Relaxed point defects in BaGa2As2 (P21/c)

Each is one defect in a periodic cell, named by the atoms that it adds and removes. Nearby atoms may have rearranged, and its site needn't be the most stable one. Unless it was free, the lattice is the bulk crystal's, which may come from another functional.

Ga in place of one As atom (As23Ba12Ga25, charge -1, atomic moments summing to 0.5 μB), relaxed in r2SCAN+rVV10:
60
Lattice="0 -9.8879 0 -10.7439 0 6.8907 -11.684 0 -6.8893" pbc="T T T"
Ba -12.961 -3.947 -5.384
Ga -9.388 -5.029 -5.061
Ba -11.915 -8.893 -4.95
Ga -9.577 -2.215 -4.426
As -14.915 -8.093 -3.773
As -7.456 -8.091 -3.764
As -11.101 -6.071 -3.552
As -15.517 -3.886 -3.31
As -8.088 -3.893 -3.159
As -11.7 -1.807 -3.09
Ga -17.069 -7.763 -2.512
Ga -9.594 -7.825 -2.491
Ba -14.689 -1.052 -1.948
Ba -7.251 -1.032 -1.937
Ga -17.339 -4.712 -1.798
Ga -10.889 -9.786 -1.655
Ga -3.418 -9.762 -1.675
Ga -18.343 -9.728 -1.661
Ga -9.904 -4.819 -1.73
Ba -13.644 -5.958 -1.495
Ba -6.125 -5.976 -1.517
Ga -11.202 -2.867 -0.874
Ga -3.65 -2.857 -0.922
Ga -18.685 -2.786 -0.902
As -16.599 -6.67 -0.297
As -9.086 -6.738 -0.281
As -1.612 -6.74 -0.319
As -20.166 -8.823 -0.193
As -12.717 -8.826 -0.228
As -5.229 -8.84 -0.21
Ga -20.846 -3.221 0.2
As -9.733 -1.082 0.249
As -2.191 -1.065 0.181
As -17.139 -1.017 0.198
As -13.389 -3.169 0.313
As -5.82 -3.166 0.287
Ga -18.762 -7.009 0.942
Ga -11.276 -7.037 0.895
Ga -3.781 -7.043 0.894
Ba -16.417 -3.902 1.515
Ba -8.776 -3.918 1.506
Ga -4.004 -0.137 1.646
Ga -19.007 -0.205 1.667
Ga -11.564 -0.137 1.663
Ga -12.57 -5.085 1.751
Ga -5.056 -5.091 1.755
Ba -15.217 -8.838 1.941
Ba -7.729 -8.832 1.95
Ga -12.857 -2.095 2.518
Ga -5.295 -2.084 2.486
As -10.738 -8.103 3.109
As -14.356 -5.996 3.258
As -6.851 -5.986 3.259
As -11.346 -3.879 3.577
As -7.426 -1.757 3.723
As -14.998 -1.795 3.77
Ga -12.887 -7.797 4.357
Ba -10.421 -1.064 4.909
Ga -13.113 -4.802 5.101
Ba -9.416 -5.981 5.35

As in place of one Ba atom (As25Ba11Ga24, charge -1), relaxed in r2SCAN+rVV10:
60
Lattice="0 -9.8879 0 -10.7439 0 6.8907 -11.684 0 -6.8893" pbc="T T T"
As -11.517 -7.68 -5.902
Ba -12.984 -3.973 -5.368
Ga -9.274 -5.138 -5.083
Ga -9.565 -2.107 -4.327
As -14.853 -8.11 -3.788
As -7.43 -8.124 -3.772
As -11.053 -6.105 -3.673
As -15.561 -3.877 -3.27
As -8.102 -3.898 -3.192
As -11.699 -1.79 -3.114
Ga -9.615 -7.866 -2.563
Ga -17.005 -7.828 -2.571
Ba -14.615 -1.01 -1.992
Ba -7.277 -1.034 -1.921
Ga -17.339 -4.831 -1.772
Ga -18.325 -9.794 -1.74
Ga -10.921 -9.762 -1.709
Ga -9.892 -4.847 -1.717
Ga -3.449 -9.833 -1.626
Ba -13.552 -5.972 -1.546
Ba -6.123 -5.979 -1.499
Ga -18.635 -2.881 -0.897
Ga -11.205 -2.88 -0.919
Ga -3.749 -2.847 -0.847
As -9.072 -6.766 -0.302
As -1.741 -6.789 -0.338
As -16.506 -6.749 -0.332
As -5.273 -8.866 -0.201
As -20.116 -8.779 -0.202
As -12.695 -8.809 -0.203
As -17.215 -1.063 0.183
As -9.752 -1.092 0.236
As -13.369 -3.194 0.334
As -5.914 -3.192 0.335
As -2.287 -1.135 0.263
As -20.783 -3.202 0.355
Ga -18.667 -7.012 0.896
Ga -11.229 -7.043 0.929
Ga -3.865 -7.086 0.961
Ba -16.348 -3.962 1.527
Ba -8.865 -3.955 1.53
Ga -19.045 -0.152 1.686
Ga -11.541 -0.147 1.674
Ga -4.046 -0.137 1.692
Ga -12.533 -5.093 1.804
Ga -5.103 -5.094 1.793
Ba -15.222 -8.907 1.931
Ba -7.763 -8.895 1.962
Ga -12.868 -2.065 2.538
Ga -5.376 -2.084 2.538
As -10.716 -8.129 3.155
As -14.32 -6.059 3.283
As -6.865 -6.052 3.284
As -11.371 -3.799 3.66
As -15.037 -1.834 3.773
As -7.548 -1.839 3.786
Ga -12.896 -7.904 4.335
Ga -13.174 -4.73 5.088
Ba -10.494 -0.955 5.173
Ba -9.401 -5.901 5.367

As in place of one Ba atom (As25Ba11Ga24, charge -3), loosely relaxed in r2SCAN+rVV10:
60
Lattice="0 -9.8879 0 -10.7439 0 6.8907 -11.684 0 -6.8893" pbc="T T T"
Ba -13.154 -4.089 -5.503
Ga -9.233 -5.074 -5.059
Ga -9.662 -2.052 -4.373
As -11.905 -0.197 -3.9
As -7.364 -8.086 -3.788
As -14.959 -8.015 -3.816
As -10.983 -6.098 -3.621
As -15.638 -3.806 -3.293
As -7.987 -3.883 -3.243
As -11.753 -2.57 -3.186
Ga -17.1 -7.756 -2.604
Ga -9.441 -7.706 -2.473
Ba -14.427 -0.95 -2.106
Ba -7.319 -0.986 -1.992
Ga -10.938 -9.432 -1.766
Ga -17.413 -4.775 -1.812
Ga -9.798 -4.81 -1.761
Ga -3.477 -9.793 -1.699
Ga -18.417 -9.65 -1.648
Ba -13.549 -5.862 -1.619
Ba -6.057 -5.896 -1.538
Ga -11.12 -2.888 -0.853
Ga -18.68 -2.817 -0.934
Ga -3.825 -2.849 -0.947
As -1.697 -6.763 -0.381
As -16.544 -6.683 -0.377
As -5.278 -8.809 -0.255
As -8.921 -6.595 -0.184
As -20.181 -8.764 -0.125
As -12.658 -8.611 -0.143
As -17.171 -1.051 0.124
As -9.825 -0.99 0.093
As -2.361 -1.138 0.197
As -20.818 -3.186 0.324
As -13.301 -3.157 0.346
As -5.987 -3.101 0.314
Ga -18.693 -6.997 0.905
Ga -3.848 -7.009 0.884
Ga -11.113 -6.909 0.973
Ba -16.339 -3.909 1.435
Ba -8.917 -3.807 1.57
Ga -19.037 -0.13 1.672
Ga -11.553 -0.092 1.657
Ga -4.072 -0.072 1.65
Ba -15.241 -8.883 1.845
Ga -12.475 -5.017 1.838
Ga -5.181 -5.039 1.757
Ba -7.747 -8.846 1.912
Ga -5.415 -1.994 2.526
Ga -12.857 -2.025 2.565
As -14.332 -6.047 3.138
As -10.699 -8.113 3.159
As -6.972 -5.962 3.248
As -15.078 -1.781 3.702
As -11.41 -3.75 3.779
As -7.577 -1.71 3.783
Ga -12.923 -7.835 4.31
Ga -13.264 -4.835 5.081
Ba -10.507 -0.891 5.22
Ba -9.435 -5.985 5.45

As in place of one Ba atom (As25Ba11Ga24, charge -5), relaxed in r2SCAN+rVV10:
60
Lattice="0 -9.8879 0 -10.7439 0 6.8907 -11.684 0 -6.8893" pbc="T T T"
Ba -12.945 -3.893 -5.386
Ga -9.28 -5.215 -5.099
As -11.717 -8.703 -4.884
Ga -9.595 -2.154 -4.311
As -14.501 -8.123 -3.917
As -11.179 -6.411 -3.931
As -7.412 -8.157 -3.762
As -15.513 -3.822 -3.271
As -8.194 -3.999 -3.184
As -11.681 -1.966 -2.987
Ga -16.892 -7.909 -2.745
Ga -9.638 -7.912 -2.628
Ba -14.611 -0.927 -2.012
Ba -7.342 -1.051 -1.9
Ga -10.924 -9.797 -1.761
Ga -17.307 -4.825 -1.804
Ga -3.461 -9.747 -1.677
Ga -18.587 -9.502 -1.651
Ga -10.126 -4.959 -1.746
Ba -13.477 -5.932 -1.627
Ba -6.173 -5.943 -1.486
Ga -18.587 -2.817 -0.982
Ga -3.731 -2.844 -0.95
Ga -11.082 -2.922 -0.742
As -16.502 -6.768 -0.418
As -1.564 -6.672 -0.362
As -9.07 -6.731 -0.259
As -12.68 -8.769 -0.227
As -5.221 -8.786 -0.169
As -2.25 -1.113 0.131
As -17.254 -0.974 0.114
As -20.532 -8.775 0.157
As -20.739 -3.222 0.303
As -13.394 -3.146 0.336
As -5.874 -3.134 0.307
As -9.708 -0.989 0.34
Ga -18.692 -7.13 0.867
Ga -11.217 -6.966 0.919
Ga -3.677 -6.997 0.912
Ba -16.45 -3.922 1.46
Ba -8.816 -3.9 1.533
Ga -19.085 -0.179 1.688
Ga -11.537 -0.079 1.672
Ga -3.945 -0.089 1.662
Ga -5.029 -5.056 1.763
Ga -12.567 -5.039 1.792
Ba -15.231 -8.85 1.886
Ba -7.747 -8.836 2.003
Ga -12.868 -2.027 2.532
Ga -5.333 -2.021 2.529
As -10.766 -8.053 3.161
As -14.419 -5.995 3.201
As -6.819 -5.979 3.226
As -11.389 -3.788 3.667
As -15.077 -1.756 3.728
As -7.506 -1.828 3.732
Ga -12.929 -7.752 4.369
Ga -13.202 -4.804 5.1
Ba -10.411 -0.939 5.088
Ba -9.299 -6.046 5.388

As in place of one Ba atom (As25Ba11Ga24, charge -2, atomic moments summing to 0.5 μB), loosely relaxed in r2SCAN+rVV10:
60
Lattice="0 -9.8879 0 -10.7439 0 6.8907 -11.684 0 -6.8893" pbc="T T T"
Ba -13.158 -4.09 -5.502
Ga -9.252 -5.09 -5.088
Ga -9.568 -2.089 -4.417
As -11.762 -0.117 -3.889
As -7.4 -8.09 -3.779
As -14.957 -8.022 -3.814
As -11.033 -6.046 -3.619
As -7.992 -3.897 -3.265
As -15.631 -3.795 -3.276
As -11.695 -2.475 -3.221
Ga -17.098 -7.761 -2.598
Ga -9.501 -7.685 -2.552
Ba -14.442 -0.953 -2.098
Ba -7.284 -1.01 -1.979
Ga -17.417 -4.777 -1.81
Ga -9.816 -4.783 -1.779
Ga -3.458 -9.784 -1.674
Ga -18.428 -9.658 -1.672
Ga -10.964 -9.431 -1.647
Ba -13.596 -5.892 -1.589
Ba -6.064 -5.893 -1.528
Ga -11.131 -2.851 -0.853
Ga -3.807 -2.856 -0.925
Ga -18.686 -2.817 -0.949
As -1.679 -6.767 -0.371
As -16.568 -6.684 -0.365
As -5.273 -8.798 -0.256
As -8.987 -6.641 -0.257
As -20.187 -8.787 -0.137
As -12.708 -8.633 -0.109
As -17.159 -1.047 0.09
As -9.807 -0.98 0.109
As -2.353 -1.135 0.23
As -20.823 -3.187 0.303
As -13.3 -3.148 0.337
As -5.977 -3.11 0.32
Ga -18.715 -7.021 0.897
Ga -3.831 -7.008 0.884
Ga -11.153 -6.916 0.969
Ba -16.318 -3.89 1.432
Ba -8.908 -3.846 1.565
Ga -18.997 -0.136 1.639
Ga -11.548 -0.093 1.684
Ga -4.096 -0.076 1.653
Ga -12.494 -5.017 1.84
Ga -5.156 -5.039 1.767
Ba -15.267 -8.884 1.877
Ba -7.738 -8.84 1.914
Ga -5.431 -2.001 2.537
Ga -12.847 -2.037 2.568
As -10.694 -8.1 3.149
As -14.342 -6.045 3.153
As -6.955 -5.968 3.241
As -15.051 -1.783 3.727
As -11.403 -3.768 3.766
As -7.599 -1.719 3.77
Ga -12.912 -7.826 4.316
Ga -13.25 -4.84 5.088
Ba -10.526 -0.895 5.206
Ba -9.435 -5.996 5.443

As in place of one Ba atom (As25Ba11Ga24, charge -4, atomic moments summing to 0.5 μB), loosely relaxed in r2SCAN+rVV10:
60
Lattice="0 -9.8879 0 -10.7439 0 6.8907 -11.684 0 -6.8893" pbc="T T T"
Ba -12.99 -3.82 -5.44
Ga -9.22 -5.105 -5.078
As -11.412 -8.427 -4.833
Ga -9.533 -2.105 -4.33
As -14.755 -8.072 -3.824
As -11.148 -6.025 -3.82
As -7.431 -8.137 -3.74
As -15.496 -3.879 -3.284
As -8.091 -3.924 -3.173
As -11.642 -1.863 -3.049
Ga -9.792 -8.179 -2.946
Ga -17.009 -7.911 -2.67
Ba -14.591 -0.961 -2.038
Ba -7.336 -1.003 -1.853
Ga -18.602 -9.649 -1.75
Ga -9.92 -4.986 -1.752
Ga -17.307 -4.829 -1.801
Ga -3.496 -9.722 -1.696
Ga -10.849 -9.864 -1.556
Ba -13.507 -5.978 -1.593
Ba -6.159 -5.978 -1.483
Ga -18.57 -2.823 -1.001
Ga -3.733 -2.814 -0.966
Ga -11.118 -2.98 -0.868
As -16.556 -6.778 -0.389
As -9.077 -6.797 -0.285
As -1.651 -6.648 -0.346
As -12.675 -8.81 -0.19
As -5.258 -8.822 -0.145
As -17.205 -0.961 0.045
As -2.24 -1.045 0.093
As -20.46 -8.747 0.163
As -20.707 -3.19 0.3
As -13.367 -3.172 0.306
As -5.873 -3.154 0.294
As -9.737 -1.137 0.41
Ga -18.696 -7.067 0.93
Ga -11.205 -6.992 0.93
Ga -3.756 -7.013 0.924
Ba -16.409 -3.883 1.458
Ba -8.841 -4.007 1.556
Ga -18.961 -0.18 1.652
Ga -11.564 -0.122 1.721
Ga -3.954 -0.112 1.664
Ga -12.562 -5.059 1.783
Ga -5.08 -5.074 1.767
Ba -15.24 -8.847 1.888
Ba -7.812 -8.83 2.001
Ga -12.88 -2.06 2.543
Ga -5.308 -2.069 2.51
As -10.794 -8.074 3.179
As -14.428 -5.973 3.185
As -6.855 -6.008 3.272
As -11.399 -3.814 3.677
As -7.486 -1.9 3.672
As -15.089 -1.742 3.714
Ga -12.97 -7.734 4.371
Ga -13.236 -4.786 5.09
Ba -10.331 -0.958 5.058
Ba -9.383 -6.038 5.43

As in place of one Ga atom (As25Ba12Ga23, charge -2), loosely relaxed in r2SCAN+rVV10:
60
Lattice="0 -9.8879 0 -10.7439 0 6.8907 -11.684 0 -6.8893" pbc="T T T"
Ba -13.002 -3.982 -5.482
Ga -9.204 -5.087 -5.148
Ba -12.027 -8.92 -4.959
Ga -9.528 -2.177 -4.409
As -15 -8.089 -3.82
As -11.014 -6.018 -3.752
As -7.555 -8.156 -3.701
As -15.524 -3.871 -3.305
As -7.982 -3.931 -3.302
As -11.684 -2.149 -3.322
Ga -17.113 -7.807 -2.537
Ga -9.761 -7.757 -2.443
Ba -14.424 -1.002 -1.963
As -11.636 -9.294 -1.879
Ba -7.433 -1.067 -1.886
Ga -17.299 -4.819 -1.79
Ga -9.879 -4.728 -1.824
Ga -18.361 -9.763 -1.672
Ga -3.449 -9.79 -1.714
Ba -13.479 -5.964 -1.606
Ba -6.089 -5.95 -1.544
Ga -11.061 -2.657 -0.971
Ga -18.565 -2.865 -0.939
Ga -3.794 -2.902 -0.918
As -5.277 -8.861 -0.277
As -16.515 -6.751 -0.327
As -1.697 -6.776 -0.336
As -9.048 -6.701 -0.312
As -20.146 -8.856 -0.16
As -12.689 -8.51 0.134
As -2.288 -1.118 0.148
As -20.723 -3.187 0.244
As -17.113 -1.063 0.156
As -5.949 -3.167 0.326
As -13.216 -3.143 0.328
As -9.673 -1.152 0.44
Ga -18.692 -7.064 0.93
Ga -3.873 -7.057 0.881
Ga -11.089 -6.868 1.083
Ba -16.226 -3.917 1.444
Ba -8.925 -3.964 1.609
Ga -4.078 -0.151 1.622
Ga -18.961 -0.219 1.673
Ga -11.455 -0.117 1.724
Ga -5.123 -5.083 1.762
Ba -7.745 -8.889 1.898
Ga -12.438 -4.972 1.874
Ba -15.322 -8.895 1.977
Ga -5.333 -2.087 2.531
Ga -12.812 -2.032 2.603
As -10.634 -8.096 3.229
As -14.288 -6.054 3.164
As -6.893 -6.01 3.286
As -15.055 -1.818 3.764
As -7.464 -1.806 3.781
As -11.381 -3.798 3.854
Ga -12.87 -7.841 4.322
Ba -10.416 -0.998 4.975
Ga -13.236 -4.853 5.118
Ba -9.389 -6.007 5.451

As in place of one Ga atom (As25Ba12Ga23, charge -4), loosely relaxed in r2SCAN+rVV10:
60
Lattice="0 -9.8879 0 -10.7439 0 6.8907 -11.684 0 -6.8893" pbc="T T T"
Ba -12.85 -3.853 -5.466
Ba -11.969 -8.999 -5.051
Ga -9.158 -5.047 -5.038
Ga -9.439 -2.015 -4.38
As -11.028 -6.175 -3.978
As -15.024 -8.259 -3.856
As -7.406 -8.054 -3.769
As -15.456 -3.953 -3.461
As -11.558 -1.786 -3.173
As -8.23 -3.839 -3.074
Ga -17.115 -7.771 -2.537
Ga -9.634 -7.728 -2.486
Ga -10.615 -4.256 -1.915
Ba -7.269 -0.982 -1.912
Ga -3.402 -9.756 -1.764
Ba -13.36 -6.439 -1.838
Ga -17.141 -4.745 -1.795
Ba -14.389 -1.333 -1.78
Ga -18.338 -9.738 -1.694
Ga -10.761 -9.852 -1.585
Ba -6.211 -5.981 -1.503
Ga -3.779 -2.9 -0.955
Ga -18.462 -2.798 -0.972
As -16.445 -6.728 -0.377
As -5.236 -8.869 -0.295
As -9.083 -6.682 -0.302
As -1.672 -6.733 -0.287
As -20.115 -8.767 -0.18
As -14.16 -4.034 -0.204
As -12.577 -8.954 -0.034
As -2.256 -1.11 0.089
As -5.964 -3.203 0.248
As -17.063 -0.984 0.169
As -20.595 -3.122 0.31
As -9.459 -0.88 0.343
As -12.18 -2.722 0.386
Ga -3.851 -7.078 0.867
Ga -18.612 -6.979 0.884
Ga -11.195 -6.979 0.935
Ba -9.147 -3.901 1.377
Ga -12.656 -5.027 1.546
Ga -4.072 -0.236 1.571
Ga -5.141 -5.115 1.701
Ba -16.599 -3.973 1.651
Ga -18.883 -0.088 1.658
Ba -15.168 -8.797 1.938
Ba -7.68 -8.693 1.922
Ga -11.302 -0.091 1.856
Ga -5.317 -2.152 2.438
Ga -12.623 -2.049 2.717
As -10.642 -7.903 3.224
As -14.334 -5.958 3.245
As -6.876 -5.893 3.334
As -14.955 -1.799 3.684
As -7.435 -1.794 3.719
As -11.316 -3.806 3.93
Ga -12.861 -7.738 4.345
Ba -10.326 -0.946 4.989
Ga -13.187 -4.818 5.136
Ba -9.391 -5.899 5.471

As in place of one Ga atom (As25Ba12Ga23, charge +1, atomic moments summing to 0.5 μB), loosely relaxed in r2SCAN+rVV10:
60
Lattice="0 -9.8879 0 -10.7439 0 6.8907 -11.684 0 -6.8893" pbc="T T T"
Ba -13.081 -3.97 -5.395
Ga -9.287 -5.079 -5.132
Ba -11.973 -8.882 -4.986
Ga -9.557 -2.085 -4.369
As -14.925 -8.11 -3.781
As -7.437 -8.085 -3.775
As -11.095 -6.057 -3.704
As -15.568 -3.865 -3.246
As -8.139 -3.852 -3.216
As -11.716 -1.834 -3.062
Ga -9.583 -7.798 -2.56
Ga -17.069 -7.795 -2.523
Ga -9.932 -4.884 -1.874
Ba -14.771 -1.008 -1.935
Ba -7.157 -1.012 -1.947
Ga -17.365 -4.792 -1.774
Ga -3.414 -9.769 -1.669
Ga -10.869 -9.713 -1.664
Ga -18.372 -9.741 -1.647
Ba -13.632 -6.013 -1.545
Ba -6.126 -5.953 -1.496
Ga -18.668 -2.852 -0.902
As -11.229 -2.898 -0.891
Ga -3.684 -2.862 -0.913
As -16.568 -6.716 -0.313
As -9.147 -6.667 -0.33
As -1.609 -6.74 -0.33
As -12.711 -8.853 -0.229
As -20.191 -8.808 -0.207
As -5.224 -8.818 -0.222
As -17.221 -1.078 0.242
As -2.246 -1.084 0.223
As -9.617 -0.974 0.197
As -20.842 -3.163 0.319
As -13.431 -3.246 0.287
As -5.848 -3.171 0.307
Ga -11.293 -7.058 0.9
Ga -18.73 -7.029 0.9
Ga -3.774 -7.041 0.896
Ba -16.394 -3.97 1.54
Ba -8.776 -3.879 1.533
Ga -11.51 -0.159 1.636
Ga -19.025 -0.112 1.671
Ga -4.066 -0.145 1.657
Ga -12.569 -5.136 1.786
Ga -5.055 -5.091 1.779
Ba -15.21 -8.866 1.931
Ba -7.703 -8.824 1.96
Ga -12.811 -2.118 2.488
Ga -5.361 -2.093 2.523
As -10.725 -8.122 3.099
As -14.364 -6.025 3.266
As -6.859 -6.01 3.255
As -11.353 -3.89 3.601
As -14.958 -1.818 3.747
As -7.507 -1.771 3.777
Ga -12.874 -7.816 4.353
Ba -10.491 -1.042 4.952
Ga -13.146 -4.809 5.102
Ba -9.402 -5.962 5.359

As in place of one Ga atom (As25Ba12Ga23, charge -1, atomic moments summing to 0.5 μB), relaxed in r2SCAN+rVV10:
60
Lattice="0 -9.8879 0 -10.7439 0 6.8907 -11.684 0 -6.8893" pbc="T T T"
Ba -13.003 -3.94 -5.42
Ba -12.058 -8.838 -5.071
Ga -9.23 -5.095 -5.124
Ga -9.488 -2.16 -4.387
As -14.995 -8.09 -3.813
As -7.527 -8.15 -3.718
As -11.043 -5.98 -3.681
As -15.533 -3.882 -3.273
As -7.995 -3.934 -3.284
As -11.619 -1.953 -3.196
Ga -17.111 -7.81 -2.532
Ga -9.68 -7.738 -2.468
As -11.62 -9.26 -2.05
Ba -14.543 -1.008 -1.965
Ba -7.371 -1.072 -1.887
Ga -17.325 -4.825 -1.775
Ga -9.86 -4.735 -1.777
Ga -18.369 -9.766 -1.669
Ga -3.441 -9.775 -1.701
Ba -13.53 -5.999 -1.538
Ba -6.078 -5.949 -1.535
Ga -18.59 -2.869 -0.916
Ga -3.773 -2.889 -0.925
Ga -11.043 -2.709 -0.893
As -5.264 -8.848 -0.262
As -16.543 -6.755 -0.31
As -9.057 -6.719 -0.31
As -1.684 -6.721 -0.34
As -20.165 -8.853 -0.181
As -12.66 -8.678 0.043
As -17.138 -1.066 0.175
As -2.284 -1.116 0.163
As -20.756 -3.181 0.286
As -5.918 -3.173 0.329
As -13.237 -3.149 0.31
As -9.641 -1.147 0.41
Ga -18.719 -7.067 0.927
Ga -3.852 -7.045 0.884
Ga -11.134 -6.937 1.034
Ba -16.237 -3.917 1.462
Ba -8.874 -3.975 1.609
Ga -4.084 -0.15 1.63
Ga -18.979 -0.197 1.662
Ga -11.422 -0.167 1.723
Ga -5.11 -5.088 1.776
Ga -12.475 -5.018 1.822
Ba -7.737 -8.897 1.915
Ba -15.299 -8.888 1.968
Ga -5.342 -2.099 2.539
Ga -12.824 -2.055 2.57
As -10.653 -8.103 3.201
As -14.306 -6.052 3.178
As -6.884 -6.023 3.285
As -11.378 -3.836 3.763
As -15.037 -1.798 3.759
As -7.476 -1.815 3.793
Ga -12.864 -7.829 4.333
Ba -10.434 -1.026 4.961
Ga -13.219 -4.825 5.097
Ba -9.388 -5.99 5.425

As in place of one Ga atom (As25Ba12Ga23, charge -3, atomic moments summing to 0.5 μB), loosely relaxed in r2SCAN+rVV10:
60
Lattice="0 -9.8879 0 -10.7439 0 6.8907 -11.684 0 -6.8893" pbc="T T T"
Ba -12.888 -3.86 -5.468
Ga -9.212 -5.052 -5.058
Ba -11.94 -8.946 -4.987
Ga -9.454 -2.004 -4.421
As -14.998 -8.239 -3.828
As -7.43 -8.052 -3.75
As -11.07 -6.07 -3.835
As -15.458 -3.944 -3.426
As -11.551 -1.822 -3.179
As -8.238 -3.833 -3.09
Ga -17.117 -7.771 -2.548
Ga -9.653 -7.742 -2.475
Ga -10.519 -4.204 -1.936
Ba -7.212 -1.003 -1.937
Ga -3.39 -9.784 -1.756
Ga -17.169 -4.748 -1.805
Ba -14.412 -1.311 -1.784
Ga -18.347 -9.731 -1.698
Ba -13.462 -6.341 -1.742
Ga -10.773 -9.87 -1.594
Ba -6.22 -5.991 -1.473
Ga -3.736 -2.886 -0.956
Ga -18.481 -2.796 -0.981
As -16.509 -6.724 -0.361
As -5.219 -8.871 -0.287
As -1.631 -6.761 -0.285
As -9.178 -6.602 -0.332
As -20.14 -8.781 -0.188
As -12.596 -8.936 -0.066
As -14.151 -3.934 -0.067
As -2.238 -1.086 0.124
As -5.921 -3.195 0.246
As -11.983 -2.787 0.176
As -17.083 -0.982 0.17
As -20.625 -3.135 0.282
As -9.432 -0.879 0.302
Ga -3.815 -7.084 0.875
Ga -18.661 -6.997 0.904
Ga -11.248 -6.979 0.958
Ba -9.051 -3.881 1.428
Ga -12.696 -5.037 1.64
Ba -16.606 -3.972 1.645
Ga -4.062 -0.222 1.598
Ga -18.89 -0.078 1.65
Ga -5.094 -5.108 1.697
Ga -11.299 -0.122 1.781
Ba -15.184 -8.79 1.944
Ba -7.702 -8.685 1.916
Ga -5.312 -2.144 2.451
Ga -12.57 -2.129 2.613
As -10.666 -7.959 3.2
As -14.377 -5.986 3.316
As -6.858 -5.908 3.29
As -14.894 -1.83 3.653
As -7.444 -1.778 3.714
As -11.321 -3.877 3.859
Ga -12.869 -7.768 4.358
Ba -10.364 -0.976 4.967
Ga -13.178 -4.841 5.166
Ba -9.366 -5.932 5.421

As in place of one Ga atom (As49Ba24Ga47, charge +2), relaxed in r2SCAN+rVV10:
120
Lattice="0.9401 0 13.78 10.7439 -9.8879 -6.8907 10.7439 9.8879 -6.8907" pbc="T T T"
As 18.25 1.777 -10.683
Ga 16.107 2.081 -9.43
Ba 18.471 -1.009 -8.819
Ga 15.782 -4.808 -8.667
Ga 15.788 5.08 -8.668
Ga 14.807 0.142 -8.54
Ga 14.494 -2.864 -7.78
As 16.594 3.148 -7.214
As 12.985 1.089 -7.107
As 20.468 1.067 -7.105
As 15.953 -1.088 -6.66
As 12.345 6.738 -6.553
As 12.326 -3.158 -6.547
Ga 14.436 2.87 -5.996
Ba 9.34 -3.991 -5.398
Ba 16.885 -3.953 -5.387
Ba 9.374 5.938 -5.385
Ga 14.152 -0.112 -5.231
Ga 21.639 -0.145 -5.226
Ga 13.154 -5.076 -5.117
Ga 13.153 4.815 -5.109
Ba 10.467 -8.906 -4.961
Ba 10.47 1.031 -4.977
Ba 17.96 0.992 -4.959
Ga 12.871 -2.068 -4.362
Ga 12.856 7.806 -4.342
As 7.508 1.796 -3.787
As 14.992 1.8 -3.794
As 11.339 -6.022 -3.641
As 11.355 3.863 -3.644
As 6.849 -3.854 -3.23
As 14.328 -3.825 -3.227
As 6.846 6.028 -3.234
As 14.332 6.026 -3.242
As 10.71 -1.833 -3.052
As 18.191 -1.8 -3.111
As 10.706 8.09 -3.098
Ga 12.857 2.12 -2.571
Ga 12.829 -7.85 -2.539
Ga 5.364 2.071 -2.522
Ga 12.627 -4.93 -1.875
Ba 7.651 -0.97 -1.943
Ba 15.27 -0.976 -1.945
Ga 12.531 5.078 -1.777
Ga 19.01 0.133 -1.669
Ga 11.516 0.229 -1.681
Ga 4.059 0.126 -1.643
Ba 8.762 -6.016 -1.522
Ba 16.317 3.949 -1.505
Ba 8.822 3.961 -1.503
Ga 3.757 -2.863 -0.891
As 11.266 -2.885 -0.915
Ga 18.727 -2.865 -0.904
Ga 11.242 7.022 -0.891
As 13.328 -6.711 -0.328
As 13.344 3.131 -0.333
As 5.858 3.163 -0.32
As 2.256 1.08 -0.201
As 9.696 1.084 -0.216
As 17.205 1.087 -0.219
As 5.221 -1.094 0.243
As 12.656 -1.111 0.173
As 20.171 -1.082 0.211
As 9.12 -3.152 0.284
As 16.573 -3.159 0.33
As 9.088 6.733 0.333
Ga 11.165 -7.048 0.887
Ga 3.71 2.855 0.917
Ga 11.181 2.862 0.895
Ga 18.666 2.86 0.897
Ba 6.063 -3.967 1.52
Ba 13.601 5.935 1.503
Ba 13.682 -3.957 1.586
Ga 3.409 -0.138 1.681
Ga 10.848 -0.133 1.655
Ga 18.359 -0.145 1.657
Ga 9.926 -5.109 1.794
Ga 9.897 4.805 1.78
Ba 7.186 1.015 1.939
Ba 14.727 1.03 1.953
Ga 9.619 -2.102 2.548
Ga 17.067 -2.084 2.546
Ga 9.597 7.803 2.54
As 11.72 -8.093 3.091
As 4.236 1.797 3.127
As 11.719 1.75 3.084
As 8.097 -6.019 3.227
As 8.107 3.841 3.242
As 15.572 3.856 3.242
As 15.577 -6.058 3.251
As 11.085 -3.862 3.637
As 11.068 6.025 3.642
As 7.461 -1.81 3.762
As 14.918 -1.777 3.792
Ga 9.565 -7.815 4.333
Ga 9.571 2.062 4.348
Ba 4.481 -1.026 4.958
Ba 11.949 -1.002 4.982
Ba 11.942 8.883 4.956
Ga 9.274 -4.815 5.101
Ga 9.269 5.075 5.103
Ga 0.782 0.112 5.237
Ga 8.281 0.119 5.23
Ba 13.047 -5.956 5.381
Ba 5.612 3.947 5.39
Ba 13.042 3.955 5.378
Ga 7.987 -2.868 5.986
As 10.076 -6.749 6.545
As 10.081 3.145 6.553
As 6.463 1.072 6.663
As 1.964 -1.088 7.108
As 9.437 -1.095 7.13
As 5.828 -3.157 7.217
Ga 7.923 2.852 7.782
Ga 7.616 -0.138 8.55
Ga 6.633 -5.082 8.674
Ga 6.636 4.796 8.682
Ba 3.959 0.983 8.836
Ga 6.316 -2.085 9.427
As 4.173 -1.795 10.682
